Relaxed crystal structures

Nb2Te5 (P-3m1), relaxed in r2SCAN+rVV10:
{"group": "P-3m1", "cell": {"a": 3.709, "c": 16.968}, "sites": [["Nb", "2d", "1/3", "2/3", 0.2803], ["Te", "1a", 0, 0, 0], ["Te", "2c", 0, 0, 0.1761], ["Te", "2c", 0, 0, 0.3864]]}

Nb2Te5 (Cmcm), relaxed in r2SCAN+rVV10:
{"group": "Cmcm", "cell": {"a": 3.618, "b": 13.705, "c": 16.207}, "sites": [["Nb", "4a", 0, 0, 0], ["Nb", "4c", 0, 0.5165, 0.25], ["Te", "4c", 0, 0.1718, 0.25], ["Te", "8f", 0, 0.9001, 0.1504], ["Te", "8f", 0, 0.6256, 0.0762]]}

NbVTe5 (Cmcm), no spin, relaxed in r2SCAN+rVV10:
{"group": "Cmcm", "cell": {"a": 3.594, "b": 13.622, "c": 15.632}, "sites": [["V", "4a", 0, 0, 0], ["Nb", "4c", 0, 0.5193, 0.25], ["Te", "4c", 0, 0.1758, 0.25], ["Te", "8f", 0, 0.901, 0.1466], ["Te", "8f", 0, 0.6195, 0.0735]]}

Nb2Te5 (P21/m), relaxed in r2SCAN+rVV10:
{"group": "P2_1/m", "cell": {"a": 10.277, "b": 3.645, "c": 11.247, "beta": 112.74}, "sites": [["Nb", "2e", 0.0367, 0.25, 0.9086], ["Nb", "2e", 0.2197, 0.75, 0.6289], ["Te", "2e", 0.1842, 0.25, 0.1756], ["Te", "2e", 0.2497, 0.75, 0.9011], ["Te", "2e", 1.0083, 0.25, 0.6376], ["Te", "2e", 0.4442, 0.25, 0.7612], ["Te", "2e", 0.3333, 0.25, 0.4975]]}

Nb2Te5 (Cmcm), relaxed in r2SCAN+rVV10:
{"group": "Cmcm", "cell": {"a": 3.7, "b": 21.141, "c": 30.615}, "sites": [["Nb", "4a", 0, 0, 0], ["Nb", "8f", 0, 0.5832, 0.0688], ["Nb", "8f", 0, 0.24, 0.1573], ["Nb", "4c", 0, 0.584, 0.25], ["Te", "8f", 0, 0.5988, 0.9825], ["Te", "8f", 0, 0.9941, 0.0941], ["Te", "8f", 0, 0.1875, 0.0669], ["Te", "8f", 0, 0.635, 0.1585], ["Te", "8f", 0, 0.8066, 0.104], ["Te", "8f", 0, 0.8211, 0.2007], ["Te", "4c", 0, 0.1867, 0.25], ["Te", "8f", 0, 0.0029, 0.2055]]}

Nb2Te5 (C2/m), relaxed in r2SCAN+rVV10:
{"group": "C2/m", "cell": {"a": 21.617, "b": 3.636, "c": 11.246, "beta": 116.75}, "sites": [["Nb", "4i", 0.2677, 0, 0.911], ["Nb", "4i", 0.3578, 0.5, 0.6451], ["Te", "4i", 0.3413, 0, 0.1886], ["Te", "4i", 0.3719, 0.5, 0.9185], ["Te", "4i", 0.2537, 0, 0.6379], ["Te", "4i", 0.4678, 0, 0.7937], ["Te", "4i", 0.4151, 0, 0.5231]]}

Nb2Te5 (Pnma), relaxed in r2SCAN+rVV10:
{"group": "Pnma", "cell": {"a": 19.101, "b": 3.65, "c": 11.185}, "sites": [["Nb", "4c", 0.0176, 0.25, 0.1046], ["Nb", "4c", 0.1095, 0.75, 0.4488], ["Te", "4c", 0.0917, 0.25, 0.8889], ["Te", "4c", 0.1228, 0.75, 0.1858], ["Te", "4c", 0.0041, 0.25, 0.3659], ["Te", "4c", 0.2196, 0.25, 0.3923], ["Te", "4c", 0.1685, 0.25, 0.6204]]}

Nb2Te5 (P2/m), relaxed in r2SCAN+rVV10:
{"group": "P2/m", "cell": {"a": 6.443, "b": 7.257, "c": 34.175, "beta": 94.86}, "sites": [["Nb", "4o", 0.0474, 0.2118, 0.092], ["Nb", "2m", 0.9401, 0, 0.2976], ["Nb", "2n", 0.8978, 0.5, 0.2975], ["Nb", "4o", 0.4173, 0.2487, 0.2969], ["Nb", "1c", 0, 0, 0.5], ["Nb", "1f", 0, 0.5, 0.5], ["Nb", "2l", 0.5, 0.2481, 0.5], ["Te", "2m", 0.1949, 0, 0.1569], ["Te", "2m", 0.7336, 0, 0.1259], ["Te", "2m", 0.8565, 0, 0.0293], ["Te", "2m", 0.3784, 0, 0.0658], ["Te", "2n", 0.9316, 0.5, 0.148], ["Te", "2n", 0.3517, 0.5, 0.1217], ["Te", "2n", 0.1605, 0.5, 0.0328], ["Te", "2n", 0.7214, 0.5, 0.071], ["Te", "2m", 0.5723, 0, 0.2444], ["Te", "2n", 0.5563, 0.5, 0.2421], ["Te", "4o", 0.0604, 0.2523, 0.2436], ["Te", "2m", 0.2811, 0, 0.3517], ["Te", "2n", 0.2678, 0.5, 0.3494], ["Te", "4o", 0.773, 0.2478, 0.3507], ["Te", "2m", 0.6457, 0, 0.4465], ["Te", "2n", 0.6445, 0.5, 0.4466], ["Te", "4o", 0.1452, 0.2503, 0.4465]]}

ZrNbTe5 (P21/m), no spin, relaxed in r2SCAN+rVV10:
{"group": "P2_1/m", "cell": {"a": 10.142, "b": 3.805, "c": 11.424, "beta": 114.13}, "sites": [["Nb", "2e", 0.0473, 0.25, 0.9097], ["Zr", "2e", 0.2358, 0.75, 0.6386], ["Te", "2e", 0.1706, 0.25, 0.1744], ["Te", "2e", 0.261, 0.75, 0.9125], ["Te", "2e", 1.0111, 0.25, 0.6396], ["Te", "2e", 0.4752, 0.25, 0.7685], ["Te", "2e", 0.3388, 0.25, 0.5021]]}

ZrNbTe5 (Cmcm), no spin, relaxed in r2SCAN+rVV10:
{"group": "Cmcm", "cell": {"a": 3.843, "b": 21.507, "c": 30.932}, "sites": [["Nb", "4a", 0, 0, 0], ["Nb", "8f", 0, 0.5898, 0.0655], ["Zr", "8f", 0, 0.2372, 0.1547], ["Zr", "4c", 0, 0.5809, 0.25], ["Te", "8f", 0, 0.5931, 0.9793], ["Te", "8f", 0, 1.0062, 0.0923], ["Te", "8f", 0, 0.1893, 0.0619], ["Te", "8f", 0, 0.6327, 0.1561], ["Te", "8f", 0, 0.8162, 0.1082], ["Te", "8f", 0, 0.8205, 0.1972], ["Te", "4c", 0, 0.1866, 0.25], ["Te", "8f", 0, 0.0003, 0.2053]]}

Nb2Te5 (P21/m), relaxed in r2SCAN+rVV10:
{"group": "P2_1/m", "cell": {"a": 10.032, "b": 3.674, "c": 23.033, "beta": 115.69}, "sites": [["Nb", "2e", 0.0861, 0.75, 0.9298], ["Nb", "2e", 0.1673, 0.25, 0.8411], ["Nb", "2e", 0.3675, 0.75, 0.7121], ["Nb", "2e", 0.9026, 0.25, 0.5688], ["Te", "2e", 0.1276, 0.75, 0.0633], ["Te", "2e", 0.3155, 0.25, 0.9743], ["Te", "2e", 0.9383, 0.75, 0.7953], ["Te", "2e", 0.3886, 0.75, 0.844], ["Te", "2e", 0.1439, 0.25, 0.7071], ["Te", "2e", 0.6025, 0.25, 0.7852], ["Te", "2e", 0.4821, 0.25, 0.6507], ["Te", "2e", 0.1206, 0.75, 0.5699], ["Te", "2e", 0.799, 0.75, 0.6356], ["Te", "2e", 0.6685, 0.75, 0.5014]]}

Nb2Te5 (P21/m), relaxed in r2SCAN:
{"group": "P2_1/m", "cell": {"a": 10.595, "b": 3.663, "c": 11.294, "beta": 111.79}, "sites": [["Nb", "2e", 0.0346, 0.25, 0.9079], ["Nb", "2e", 0.2122, 0.75, 0.626], ["Te", "2e", 0.1786, 0.25, 0.1713], ["Te", "2e", 0.2402, 0.75, 0.8973], ["Te", "2e", 0.0079, 0.25, 0.6373], ["Te", "2e", 0.4274, 0.25, 0.7549], ["Te", "2e", 0.3249, 0.25, 0.4949]]}
